Relaxed structures: F-43m CdSe(110) on Fm-3m CaF2(110)

3 cells of CdSe(110) on 4 of CaF2(110), with [1-1-2] along [1-10]; the film is strained by +2.5% and +2.5% in the plane and −2.4% along its normal. The learned potential PET-MAD placed the film on the substrate, for up to three pairs of terminations. DFT then relaxed up to 6 Å on each side of the interface, with the rest of the substrate held and the rest of the film rigid, and the same atoms of each slab alone.

The strained slab of F-43m CdSe(110) alone (33 Cd and 33 Se atoms), relaxed in r2SCAN+rVV10:
66
Lattice="7.6747 0 0 0 10.8537 0 0 0 34.56" pbc="T T F"
Se 2.746 0.818 6.601
Se 5.302 4.437 6.602
Se 0.189 8.053 6.602
Cd 3.066 3.303 7.296
Cd 5.627 6.922 7.298
Cd 0.508 10.54 7.298
Cd 3.981 10.803 8.749
Cd 6.537 3.566 8.75
Cd 1.422 7.184 8.75
Se 6.486 0.888 8.881
Se 1.367 4.506 8.88
Se 3.927 8.124 8.88
Se 2.658 0.885 10.922
Se 5.216 4.503 10.923
Se 0.1 8.121 10.923
Cd 2.705 3.567 11.003
Cd 5.263 7.185 11.004
Cd 0.147 10.803 11.004
Se 6.461 0.907 13.059
Cd 6.509 3.588 13.06
Se 1.345 4.525 13.059
Cd 1.392 7.206 13.06
Se 3.903 8.143 13.059
Cd 3.951 10.824 13.06
Se 2.624 0.907 15.168
Cd 2.671 3.588 15.169
Se 5.182 4.525 15.168
Cd 5.23 7.206 15.169
Se 0.066 8.143 15.168
Cd 0.113 10.824 15.169
Se 6.461 0.907 17.277
Cd 6.509 3.588 17.279
Se 1.345 4.525 17.277
Cd 1.392 7.206 17.279
Se 3.903 8.143 17.277
Cd 3.951 10.824 17.279
Se 2.624 0.907 19.387
Cd 2.671 3.588 19.388
Se 5.182 4.525 19.387
Cd 5.23 7.206 19.388
Se 0.066 8.143 19.387
Cd 0.113 10.824 19.388
Se 6.461 0.907 21.496
Cd 6.509 3.588 21.497
Se 1.345 4.525 21.496
Cd 1.392 7.206 21.497
Se 3.903 8.143 21.496
Cd 3.951 10.824 21.497
Se 2.657 0.886 23.631
Cd 2.704 3.569 23.553
Se 5.215 4.504 23.631
Cd 5.262 7.187 23.553
Se 0.099 8.122 23.631
Cd 0.145 10.805 23.553
Se 6.485 0.889 25.678
Se 1.368 4.507 25.678
Se 3.927 8.124 25.678
Cd 6.536 3.569 25.808
Cd 1.42 7.186 25.808
Cd 3.978 10.804 25.808
Cd 3.065 3.306 27.263
Cd 5.624 6.924 27.263
Cd 0.507 10.542 27.263
Se 2.747 0.818 27.959
Se 5.305 4.436 27.959
Se 0.189 8.054 27.959
